Relaxed structures: amorphous Hf30Zr30Ta28La12 oxide

A learned potential made each cell by melting and quenching, and DFT then relaxed it at 0 K.

A cell of the glass, with its volume free (Hf10La3O67Ta9Zr10), relaxed in r2SCAN+rVV10:
99
Lattice="11.0108 0 0 0 11.0108 0 0 0 11.0108" pbc="T T T"
Ta 2.254 3.755 0.043
Hf 10.334 4.929 0.007
O 8.342 4.126 0.209
O 10.938 3.029 0.306
Zr 3.262 0.734 0.611
Ta 9.941 8.204 0.578
O 9.799 0.586 0.653
Zr 7.333 6.048 0.765
Zr 6.194 9.256 0.85
O 4.2 9.729 0.925
O 1.26 5.03 1.221
O 9.316 6.389 1.204
O 0.498 8.926 1.219
O 3.169 2.851 1.436
O 5.846 7.331 1.532
Hf 9.438 2.46 1.624
O 1.694 0.602 1.831
O 7.487 1.929 1.84
O 9.147 9.208 2.107
O 4.653 1.024 2.215
Zr 0.079 10.617 2.312
O 6.775 5.014 2.353
O 9.666 4.144 2.635
O 6.521 10.076 2.749
O 3.647 5.856 2.789
Ta 6.408 1.028 2.998
Ta 1.848 5.402 3.058
O 9.965 1.318 3.235
O 0.595 6.737 3.276
Hf 5.468 6.509 3.414
O 7.645 7.157 3.436
Zr 3.516 2.443 3.555
O 1.806 3.61 3.658
Hf 8.345 5.134 3.788
Zr 7.977 8.986 3.908
O 0.694 10.051 4.066
O 5.61 2.321 4.153
O 7.513 0.603 4.592
O 5.003 7.889 4.725
O 3.057 1.054 4.785
O 8.059 3.349 4.761
O 6.451 5.416 4.838
O 4.109 3.92 4.978
O 9.596 8.683 5.017
O 2.18 5.838 5.121
Hf 9.475 1.844 5.198
O 9.451 5.888 5.32
La 0.741 7.732 5.329
Hf 1.598 11.005 5.61
O 0.316 1.54 5.746
Zr 6.191 3.67 5.732
O 2.631 9.122 5.75
O 7.314 9.268 5.876
Ta 3.025 4.7 6.362
Hf 4.433 8.735 6.477
Hf 6.952 0.175 6.581
O 8.997 0.423 6.58
O 9.853 3.47 6.631
O 5.04 10.6 6.724
O 0.129 9.848 6.757
Hf 9.221 9.291 6.875
O 6.315 2.024 7.036
Ta 9.434 5.309 7.114
O 2.299 3.234 7.168
O 4.823 4.528 7.161
O 7.565 4.597 7.375
O 0.278 5.832 7.421
O 2.007 0.513 7.634
O 8.763 7.372 7.711
O 5.522 7.349 7.76
O 2.974 6.01 7.877
La 4.112 1.574 8.165
La 0.309 2.52 8.197
O 0.815 8.116 8.301
O 3.33 9.194 8.259
O 7.769 9.938 8.358
Zr 1.011 10.118 8.685
Zr 4.868 5.47 8.935
Hf 7.125 7.912 8.867
O 10.589 0.48 8.976
Ta 1.379 6.537 9.035
O 9.51 4.717 9.091
Zr 7.612 3.662 9.262
O 8.364 1.809 9.363
O 5.641 3.594 9.376
O 1.038 4.629 9.645
O 6.722 5.964 9.763
O 4.361 0.244 9.912
O 2.39 2.133 10.048
O 5.514 8.664 9.968
O 9.887 9.342 10.022
Ta 8.897 0.103 10.068
Ta 3.619 9.103 10.094
O 2.779 7.377 10.158
O 3.597 4.841 10.398
O 10.993 6.842 10.433
O 2.056 10.237 10.443
O 7.841 7.997 10.897
O 7.316 10.688 10.991

A cell of the glass, with its volume free (Hf9La5O66Ta9Zr9), relaxed in r2SCAN+rVV10:
98
Lattice="10.9339 0 0 0 10.9339 0 0 0 10.9339" pbc="T T T"
O 5.403 10.887 0.137
La 10.697 3.227 0.368
Hf 6.108 1.901 0.498
Ta 4.46 6.089 0.485
Ta 10.321 6.675 0.721
O 3.876 7.941 0.692
O 6.287 7.171 0.807
O 0.237 8.273 1.136
Hf 5.552 9.146 1.134
Zr 10.61 10.346 1.211
O 7.804 1.394 1.312
O 1.951 3.263 1.269
O 0.484 5.374 1.326
La 2.858 1.094 1.422
O 8.874 3.937 1.729
O 3.06 5.743 1.748
Zr 7.552 5.468 1.804
O 5.489 5.028 1.879
O 1.365 10.4 2.174
O 5.14 1.652 2.27
O 9.209 6.788 2.366
O 9.19 9.792 2.396
O 10.361 1.583 2.489
La 2.268 8.083 2.51
O 4.205 10.129 2.465
Ta 2.022 4.457 2.799
O 6.627 9.499 2.77
Zr 8.444 2.331 2.94
O 6.971 6.718 3.382
Hf 8.31 8.388 3.444
O 2.321 2.371 3.627
O 0.282 3.994 3.602
Ta 5.463 0.265 3.673
O 1.562 6.187 3.709
O 4.266 7.333 3.664
O 7.322 4.117 3.82
O 3.6 4.473 4.048
Hf 5.412 5.543 4.027
O 7.198 0.943 4.076
Hf 0.42 2.029 4.252
O 10.363 8.239 4.46
O 4.455 1.377 4.844
O 9.331 2.414 4.867
O 2.392 8.863 4.91
La 10.708 5.905 5.009
O 0.101 0.187 5.129
O 5.196 9.836 5.129
Ta 4.202 8.315 5.329
O 7.858 9.101 5.283
Hf 3.526 3.001 5.483
O 5.416 6.789 5.7
Hf 0.571 9.318 5.673
O 5.545 4.304 5.755
O 8.388 6.419 5.833
Zr 7.834 3.961 5.872
O 1.447 2.927 5.994
La 8.595 0.408 6.106
O 9.779 4.279 6.581
Ta 8.115 7.972 6.817
O 7.567 2.329 6.979
O 9.884 9.041 6.996
O 0.678 6.954 7.133
O 3.818 8.117 7.207
O 3.375 5.254 7.312
O 4.154 2.572 7.408
Hf 5.323 5.708 7.426
Zr 0.051 3.044 7.615
O 1.287 9.643 7.694
O 10.29 1.098 7.764
O 7.12 4.755 7.771
O 6.571 7.409 7.781
O 7.432 9.916 7.768
O 4.683 10.865 8.292
O 1.782 1.803 8.44
O 8.93 7.555 8.614
Ta 10.889 8.094 8.564
Zr 2.009 5.787 8.674
Ta 3.621 1.495 8.81
Zr 3.391 9.087 8.903
Hf 0.627 0.198 9.025
Zr 7.605 3.183 8.95
O 0.918 4.189 8.96
O 9.496 3.148 9.264
O 1.943 7.817 9.333
Ta 6.421 10.362 9.265
O 6.886 1.285 9.492
O 5.512 5.996 9.604
O 5.26 8.738 9.625
O 10.893 6.574 9.798
Zr 7.152 7.274 9.812
O 2.617 10.795 9.825
O 10.584 9.537 9.88
O 3.189 5.418 10.191
O 4.172 2.251 10.403
O 7.433 9.264 10.529
O 6.778 3.663 10.721
O 0.296 0.978 10.872
O 8.522 6.129 10.93

A cell of the glass, with its volume free (Hf10La3O67Ta9Zr10), relaxed in r2SCAN+rVV10:
99
Lattice="11.1395 0 0 0 11.1395 0 0 0 11.1395" pbc="T T T"
O 1.057 1.996 0.316
O 2.368 8.416 0.373
Hf 6.475 9.284 0.494
O 9.875 7.045 0.567
La 0.699 10.382 0.819
O 3.99 6.215 1.08
Hf 6.121 6.092 1.237
O 8.372 9.075 1.153
O 7.257 4.353 1.261
O 5.923 10.861 1.404
O 5.911 2.152 1.657
O 5.362 8.106 1.73
O 3.234 1.42 1.83
Ta 3.448 8.128 1.899
Zr 9.362 7.878 2.516
O 0.134 8.723 2.45
O 3.508 9.875 2.504
La 1.188 2.669 2.597
Zr 4.793 0.536 2.697
O 7.451 6.828 2.68
O 0.559 0.322 2.818
Ta 6.858 3.268 2.837
O 10.578 4.317 2.783
O 5.44 4.825 2.976
O 8.513 2.511 3.184
O 2.715 4.282 3.345
O 3.03 7.145 3.48
Ta 3.899 5.502 3.926
O 9.25 9.421 3.957
Zr 0.052 10.042 4.044
O 5.72 1.956 4.184
O 9.438 6.642 4.179
Ta 9.726 3.827 4.307
O 7.73 4.494 4.32
O 5.657 10.338 4.356
O 10.958 2.352 4.486
O 5.626 6.817 4.749
Ta 7.685 6.405 4.784
O 1.717 9.448 5.017
O 10.917 4.794 5.61
O 7.597 8.259 5.612
Hf 5.66 8.705 5.551
O 3.803 0.321 5.665
O 7.773 0.585 5.732
Ta 5.95 0.74 5.678
O 10.434 11.123 5.682
O 3.547 5.227 5.762
Zr 8.803 9.94 6.066
O 2.015 2.844 6.199
O 10.413 8.421 6.332
Hf 11.081 1.786 6.436
O 9.26 2.956 6.35
Ta 2.649 10.119 6.442
O 8.202 5.781 6.527
O 3.868 8.51 6.469
O 1.784 6.818 6.733
Hf 1.407 4.718 6.794
O 1.554 0.49 6.95
O 6.141 10.161 6.965
O 5.305 1.653 7.256
Zr 3.182 1.745 7.444
Hf 3.807 6.573 7.361
Zr 9.335 4.497 7.622
O 5.751 6.94 7.602
Ta 0.349 7.762 7.624
O 0.19 3.406 7.847
O 1.697 9.144 7.979
O 9.064 9.974 8.026
O 11.097 5.852 8.081
O 3.736 10.731 8.18
O 3.048 4.847 8.278
O 10.416 1.132 8.364
O 7.541 4.315 8.696
Hf 5.778 10.966 8.853
O 7.355 1.161 9.007
Hf 6.931 6.184 9.003
O 2.17 2.123 9.111
O 8.844 6.791 9.079
O 3.394 7.199 9.257
Ta 9.016 0.267 9.408
O 11.065 7.954 9.534
Zr 3.079 9.235 9.639
Zr 0.008 2.534 9.787
O 9.958 4.207 9.843
O 4.869 1.212 9.999
O 7.488 9.985 9.954
O 5.031 9.448 10.088
O 5.634 5.329 10.339
Zr 10.83 5.946 10.274
Zr 3.369 5.321 10.405
Hf 9.041 8.394 10.35
La 6.451 2.969 10.476
O 10.045 10.166 10.518
O 2.47 10.865 10.611
O 9.513 1.635 10.661
O 1.393 5.136 10.793
O 7.056 7.333 10.845
Hf 3.103 1.668 10.924
O 3.912 3.506 10.948

A cell of the glass, with its volume free (Hf10La5O70Ta9Zr10), relaxed in r2SCAN+rVV10:
104
Lattice="11.0611 0 0 0 11.0611 0 0 0 11.0611" pbc="T T T"
Ta 10.533 5.991 0.145
O 10.015 7.98 0.125
O 0.509 4.365 0.176
Hf 7.963 8.581 0.266
O 7.862 10.582 0.369
Ta 6.894 4.931 0.542
O 8.811 4.893 0.575
Zr 0.753 8.83 0.816
O 5.065 3.621 0.883
O 2.717 0.888 1.278
O 2.989 8.602 1.421
O 10.498 10.386 1.411
O 5.498 0.708 1.514
O 7.377 3.182 1.641
Ta 3.947 10.221 1.78
O 10.865 1.935 1.894
La 2.204 3.244 1.925
O 6.016 6.001 1.899
O 10.532 5.977 2.021
O 8.027 7.897 2.055
Ta 5.749 2.381 2.289
O 2.912 5.611 2.4
O 5.382 9.203 2.369
La 9.517 3.748 2.649
Zr 4.087 7.167 2.604
O 0.815 8.522 2.772
Ta 10.638 0.341 2.996
O 4.27 2.929 3.337
O 1.299 0.29 3.642
O 9.024 1.152 3.632
Zr 7.327 6.859 3.575
O 3.449 10.329 3.646
O 0.637 3.868 3.679
La 1.023 6.299 3.742
O 7.756 4.852 3.894
O 6.391 1.779 4.07
O 5.409 7.319 4.212
O 2.909 7.779 4.19
O 10.392 9.853 4.316
Hf 1.661 9.454 4.447
O 9.449 6.56 4.544
O 7.825 8.599 4.729
La 5.585 9.963 4.87
O 9.288 3.337 5.114
Hf 8.071 1.588 5.388
Zr 4.88 2.728 5.427
Ta 9.589 8.528 5.412
O 2.681 2.937 5.551
Zr 0.357 3.348 5.638
O 0.426 7.822 5.624
O 4.473 4.807 5.688
Ta 8.615 5.18 5.735
O 0.384 1.417 5.798
O 7.041 6.274 5.773
O 4.226 0.889 5.912
O 1.371 5.339 5.93
O 7.459 10.857 6.056
Zr 5.102 6.682 6.231
O 6.742 2.762 6.443
O 1.653 10.183 6.365
Hf 2.263 1.113 6.542
O 5.019 8.701 6.69
O 10.285 4.685 6.798
O 9.286 7.009 6.933
O 9.776 9.584 6.968
Zr 2.874 4.481 7.051
O 8.888 1.481 7.279
Hf 0.205 6.437 7.292
O 3.375 6.449 7.523
O 1.435 2.908 7.624
O 7.935 4.804 7.595
O 4.322 3.338 7.901
Hf 8.25 10.635 7.972
O 6.025 6.747 8.145
Zr 7.952 2.91 8.383
O 1.041 7.961 8.422
Zr 0.706 9.956 8.36
O 2.295 0.398 8.451
O 6.187 10.521 8.519
O 1.437 5.258 8.624
Zr 8.056 6.589 8.623
Hf 5.532 8.611 8.723
O 7.908 8.627 8.857
O 10.013 10.681 9.132
O 9.967 6.016 9.304
O 9.72 3.052 9.381
Ta 2.642 6.767 9.415
O 3.675 8.286 9.411
Hf 0.654 3.343 9.465
O 7.531 1.282 9.557
Hf 4.539 3.542 9.861
O 6.603 4.028 9.884
O 4.613 1.514 9.994
O 3.793 5.475 10.124
O 0.761 1.514 10.266
Ta 2.703 0.826 10.377
O 2.642 2.928 10.404
O 1.43 10.074 10.388
Hf 6.071 0.037 10.493
O 7.323 6.588 10.611
O 6.049 9.007 10.678
O 4.024 10.448 10.842
La 9.625 1.054 10.918
O 1.291 6.947 10.917

A cell of the glass, with its volume free (Hf10La3O67Ta9Zr10), relaxed in r2SCAN+rVV10:
99
Lattice="10.7825 0 0 0 10.7825 0 0 0 10.7825" pbc="T T T"
Ta 5.948 0.397 0.069
O 7.929 0.408 0.061
La 0.374 4.747 0.205
O 2.775 5.419 0.33
O 10.571 1.208 0.523
Zr 4.617 3.986 0.47
O 5.405 2.108 0.608
Ta 7.812 4.716 0.629
O 0.888 7.245 0.631
O 1.768 10.125 0.575
O 2.063 2.581 0.814
Ta 5.382 7.748 1.094
O 5.818 9.648 1.15
O 7.168 6.665 1.314
O 4.863 5.872 1.536
O 3.558 8.09 1.63
Hf 9.42 10.706 1.575
O 8.41 9.008 1.726
O 9.355 4.183 1.762
O 6.681 4.019 2.058
Hf 2.967 6.17 2.295
O 3.814 3.714 2.466
Zr 2.121 9.531 2.637
O 8.343 1.231 2.656
Ta 2.137 2.774 2.695
O 1.353 4.854 2.654
O 0.217 9.969 2.66
O 2.722 0.913 2.846
O 9.594 6.686 2.845
Ta 7.985 7.65 2.853
O 5.966 8 3.07
O 0.242 2.508 3.298
Zr 8.909 2.945 3.277
O 1.784 7.519 3.357
Zr 5.526 4.216 3.848
O 3.992 5.698 4.024
Hf 0.342 6.202 4.015
O 8.121 9.298 4.244
O 3.648 9.679 4.218
O 5.175 2.405 4.448
O 7.564 3.858 4.517
O 2.321 2.586 4.701
O 7.705 6.919 4.746
Zr 3.787 0.904 4.792
Zr 5.715 8.944 4.864
O 9.386 2.007 5.148
O 0.895 0.158 5.315
Ta 0.499 1.923 5.251
O 9.906 5.136 5.353
O 10.773 7.802 5.445
O 5.573 0.088 5.516
O 1.599 5.473 5.505
Ta 8.922 8.561 5.827
O 5.78 4.947 5.869
O 4.872 7.572 5.942
Hf 7.929 5.335 6.032
Hf 3.581 5.948 5.997
La 7.188 1.694 6.082
O 7.045 8.806 6.564
O 3.09 0.78 6.666
O 3.613 4.088 6.803
O 0.541 2.832 6.93
O 9.071 6.926 6.908
Hf 0.358 6.155 7.033
La 1.765 9.436 7.017
O 9.507 9.715 7.135
O 2.26 7.143 7.154
O 7.755 3.67 7.321
O 5.461 2.272 7.67
O 4.344 9.363 7.729
O 7.033 6.095 7.929
O 8.767 1.276 8.009
Zr 5.602 4.29 7.967
O 4.52 6.196 7.958
Hf 5.75 7.939 7.964
Zr 2.294 3.285 8.056
Hf 4.459 0.53 8.208
O 9.858 5.074 8.281
Hf 9.481 3.076 8.447
O 1.587 5.178 8.612
O 10.714 7.622 8.718
O 6.428 0.109 8.903
Hf 8.74 6.857 8.933
Zr 8.477 10.342 9.026
O 0.907 10.572 8.962
O 2.848 1.669 9.075
O 7.535 8.45 9.096
O 3.953 4.048 9.337
Zr 3.05 6.491 9.294
O 0.56 2.771 9.438
O 2.404 8.362 9.366
O 5.048 7.543 10.012
O 4.259 0.003 10.132
O 8.651 3.454 10.193
O 6.297 4.605 10.157
Ta 1.366 1.054 10.314
Ta 0.764 8.676 10.283
O 9.806 9.512 10.437
O 9.082 6.009 10.677

A cell of the glass, with its volume free (Hf9La4O67Ta10Zr9), relaxed in r2SCAN+rVV10:
99
Lattice="11.0701 0 0 0 11.0701 0 0 0 11.0701" pbc="T T T"
O 10.073 7.974 0.228
Zr 9.099 10.003 0.188
O 8.291 3.585 0.303
O 3.96 3.482 0.363
Ta 9.899 2.6 0.592
O 5.64 0.796 0.713
O 10.952 5.278 1.065
O 7.51 9.206 1.145
O 0.678 2.674 1.217
O 4.837 8.995 1.45
O 7.916 6.318 1.519
Hf 6.199 7.484 1.477
Ta 9.752 6.651 1.595
O 3.244 1.177 1.674
O 5.262 5.678 1.73
O 9.655 10.766 2.236
La 1.176 0.241 2.254
O 2.273 4.642 2.358
O 9.586 2.868 2.497
O 2.275 9.412 2.498
Zr 5.073 1.113 2.644
La 7.467 4.091 2.754
O 4.981 3.118 2.935
O 10.171 7.877 2.935
O 7.186 1.365 3.001
Zr 0.308 4.056 2.963
Ta 4.082 4.801 3.023
O 9.718 5.372 3.225
Zr 3.891 8.945 3.379
O 6.01 7.914 3.495
Ta 8.557 0.287 3.648
O 3.48 6.803 3.736
O 4.664 10.751 3.88
O 0.813 2.406 4.025
O 5.772 5.14 4.277
O 7.751 9.948 4.484
Zr 10.213 6.895 4.676
O 0.92 10.889 4.661
O 3.234 4.463 4.787
O 0.582 5.223 4.779
O 1.089 7.675 4.911
O 9.495 1.274 4.958
O 7.82 3.74 5.057
Ta 2.31 6.096 5.107
O 8.304 6.654 5.105
Hf 7.008 8.155 5.18
O 3.022 9.341 5.533
Ta 0.498 1.457 5.627
O 9.962 8.901 5.616
Ta 6.458 4.857 6.028
Hf 1.04 9.354 6.044
O 5.655 9.035 6.394
O 6.858 1.553 6.532
O 6.197 6.662 6.529
O 2.071 1.9 6.592
Zr 8.532 2.537 6.564
O 5.129 3.807 6.77
O 2.733 6.493 6.821
O 10.979 10.942 6.935
O 10.57 2.49 6.965
Zr 4.122 10.046 7.07
O 4.586 0.863 7.429
O 7.959 4.484 7.445
Ta 9.412 9.531 7.428
O 7.969 8.333 7.541
O 8.493 0.06 7.584
O 0.111 8.203 7.619
Hf 3.655 2.646 7.695
O 2.075 10.291 7.974
Zr 6.005 7.88 8.328
Zr 6.67 0.915 8.382
O 3.836 8.512 8.527
O 8.209 2.393 8.732
O 3.245 4.342 8.72
O 4.968 6.196 8.658
O 5.861 10.057 8.747
La 0.192 1.182 8.922
Hf 2.944 6.613 8.851
O 1.029 5.855 9.127
O 5.188 2.444 9.329
O 9.934 9.508 9.333
O 2.452 1.909 9.44
Ta 8.448 4.288 9.397
O 9.377 5.939 9.41
Hf 10.825 7.35 9.4
Ta 2.364 9.74 9.757
O 10.444 3.373 9.957
Hf 4.872 4.634 10.015
O 6.836 4.96 9.96
O 1.701 8.025 10.055
O 7.632 10.905 10.256
O 6.164 7.94 10.418
O 3.935 10.548 10.394
O 3.445 5.953 10.697
O 1.167 10.733 10.748
La 1.713 4.324 10.82
Hf 3.918 1.593 10.855
Hf 5.93 9.965 10.895
O 9.913 0.871 11.003
